Relaxed surfaces of Sr3VAsO8 (R3)

Miller indices refer to the conventional cell with roughly a = 5.6 Å, c = 20.1 Å. A slab's termination, or an adsorbate's site, needn't be the most stable one. Unless it was free, the lattice is the bulk crystal's, which may come from another functional.

A (10-11) slab (6 As, 48 O, 18 Sr and 6 V atoms), relaxed in r2SCAN with the first 28 atoms held:
78
Lattice="7.4357 0 0 -3.2122 10.3818 0 0 0 29.5524" pbc="T T F"
Sr 2.123 2.161 12.417
Sr 4.235 7.352 12.417
Sr 5.875 3.66 13.378
Sr 0.551 8.851 13.378
O 4.36 1.42 13.526
O -0.964 6.611 13.526
O 1.002 4.218 13.588
O 3.114 9.409 13.588
O -0.021 1.568 13.799
O 2.09 6.759 13.799
O 3.71 4.541 13.943
O -1.614 9.732 13.943
As 2.199 5.155 14.337
As -3.125 10.346 14.337
V 4.132 1.344 15.222
V -1.192 6.535 15.222
O 2.612 1.962 15.619
O 4.724 7.153 15.619
O -1.082 4.904 15.736
O 1.03 10.095 15.736
O 5.35 2.266 15.999
O 1.996 5.103 16.019
O 0.026 7.457 15.999
O 4.108 10.294 16.019
Sr 0.438 2.847 16.186
Sr 2.55 8.038 16.186
Sr 4.235 4.327 17.135
Sr -1.089 9.518 17.135
Sr 7.416 0.021 8.281
Sr -1.562 6.563 8.848
O -1.021 9.602 8.76
Sr 3.741 1.633 8.893
O 6.182 2.026 8.918
O 1.378 2.186 8.906
O 4.213 4.466 8.854
O 3.701 7.9 8.898
O 0.917 7.215 8.997
O 1.957 9.891 9.048
O -0.057 4.62 9.068
As 0.012 3.016 9.498
As 2.132 8.238 9.494
V 4.122 4.434 10.526
V -1.167 9.564 10.458
O -2.713 10.205 10.777
O 4.206 2.779 11.062
O 2.725 5.143 11.138
O -1.08 7.968 11.054
O 3.231 0.172 11.204
O -0.025 2.905 11.204
O 5.431 5.364 11.165
O 2.131 8.245 11.208
Sr 0.518 5.884 11.38
Sr 5.769 0.674 11.495
Sr 5.865 0.644 18.057
Sr 0.483 5.838 18.184
O 1.024 1.19 18.325
O 1.105 8.852 18.339
O -1.081 3.625 18.365
O 3.133 6.349 18.386
O -1.625 6.82 18.416
O 2.093 3.748 18.528
O 4.185 8.948 18.5
O 3.719 1.558 18.751
As 2.173 2.162 19.104
As 4.358 7.335 19.06
V 6.302 3.495 20.09
V 0.994 8.716 20.059
O 6.485 1.802 20.447
O 1.076 7.085 20.446
O -0.404 9.542 20.636
O 4.723 3.827 20.74
O 0.11 4.447 20.669
Sr 2.613 5.179 20.74
O 4.226 7.305 20.727
O 2.261 9.668 20.734
Sr -2.748 10.101 20.708
O 2.002 2.086 20.785
Sr 4.248 1.317 21.265

A (10-11) slab (10 As, 80 O, 30 Sr and 10 V atoms), relaxed in r2SCAN with the first 52 atoms held:
130
Lattice="7.4357 0 0 -3.2122 10.3818 0 0 0 38.9873" pbc="T T F"
V 4.132 1.344 15.222
V -1.192 6.535 15.222
O 2.612 1.962 15.619
O 4.724 7.153 15.619
O -1.082 4.904 15.736
O 1.03 10.095 15.736
O 5.35 2.266 15.999
O 1.996 5.103 16.019
O 0.026 7.457 15.999
O 4.108 10.294 16.019
Sr 0.438 2.847 16.186
Sr 2.55 8.038 16.186
Sr 4.235 4.327 17.135
Sr -1.089 9.518 17.135
Sr 5.875 0.635 18.096
Sr 0.551 5.826 18.096
O -0.964 3.586 18.243
O 1.148 8.777 18.243
O 1.002 1.193 18.305
O 3.114 6.384 18.305
O 2.09 3.734 18.516
O 4.202 8.925 18.516
O 3.71 1.516 18.661
O -1.614 6.707 18.661
As 2.199 2.13 19.055
As 4.311 7.321 19.055
V 6.243 3.51 19.94
V 0.92 8.701 19.94
O 4.724 4.128 20.336
O -0.6 9.319 20.336
O 6.354 1.879 20.453
O 1.03 7.07 20.453
O 1.996 2.078 20.737
O 0.026 4.432 20.717
O 4.108 7.269 20.737
O 2.137 9.623 20.717
Sr 2.55 5.013 20.903
Sr -2.774 10.204 20.903
Sr 4.235 1.302 21.852
Sr -1.089 6.493 21.852
Sr 0.551 2.801 22.813
Sr 2.663 7.992 22.813
O 6.472 0.561 22.96
O 3.114 3.359 23.023
O 1.148 5.752 22.96
O -2.21 8.55 23.023
O 2.09 0.709 23.234
O 4.202 5.9 23.234
O 5.821 3.682 23.378
O 0.497 8.873 23.378
As 4.311 4.296 23.772
As -1.013 9.487 23.772
Sr 7.367 0.029 8.284
O 1.312 2.183 8.814
Sr -1.598 6.589 8.849
O -1.084 9.56 8.77
Sr 3.676 1.631 8.938
O 4.172 4.476 8.876
O 3.658 7.904 8.904
O 6.124 2.015 9.022
O -0.099 4.616 9.03
O 0.883 7.203 9.033
O 1.9 9.886 9.023
As -0.01 3.019 9.491
As 2.093 8.248 9.503
V 4.096 4.457 10.545
V -1.226 9.556 10.469
O -2.757 10.233 10.765
O 4.092 2.811 11.101
O -1.145 7.962 11.079
O 3.187 0.171 11.187
O 0.046 2.959 11.199
O 2.786 5.324 11.17
O 5.462 5.305 11.176
O 2.094 8.286 11.218
Sr 0.513 5.86 11.326
Sr 5.734 0.671 11.51
Sr 4.158 7.242 12.436
Sr 2.094 2.103 12.561
Sr 5.902 3.717 13.335
Sr 0.527 8.808 13.343
O 4.354 1.401 13.525
O -0.968 6.594 13.525
O 1.024 4.194 13.605
O 3.128 9.378 13.596
O -0.1 1.571 13.791
O 2.054 6.774 13.826
O -1.595 9.847 13.908
O 3.743 4.6 13.978
As 2.201 5.165 14.34
As -3.14 10.352 14.336
V 6.25 0.476 24.65
V 0.925 5.678 24.658
O 4.738 1.14 25.019
O -0.56 6.371 25.072
O 3.123 9.214 25.145
O 1.015 4.054 25.199
O 0.059 1.395 25.384
O 2.168 6.573 25.432
O 4.109 4.244 25.453
O -1.225 9.452 25.456
Sr 2.535 1.941 25.664
Sr 4.672 7.217 25.652
Sr 6.305 3.317 26.504
Sr 0.998 8.618 26.459
Sr 2.648 4.944 27.466
Sr -2.725 10.155 27.688
O 3.188 0.243 27.805
O 5.86 0.872 27.808
O 1.083 2.758 27.777
O 5.29 5.461 27.761
O 3.114 8.006 27.793
O 4.133 2.871 27.912
O -1.13 8.044 27.921
O 0.554 5.908 28.198
As 4.378 1.272 28.478
As -1.012 6.466 28.519
V 1.013 2.652 29.501
V 3.099 7.828 29.515
O 3.299 6.135 29.843
O 1.127 1.021 29.897
O 4.269 1.219 30.142
O -0.371 3.475 30.114
O 2.292 3.615 30.135
Sr 4.722 4.061 30.098
O 4.356 8.783 30.069
O -1.184 6.416 30.204
O 1.544 8.146 30.224
Sr -0.556 9.474 30.167
Sr 1.064 5.64 30.695
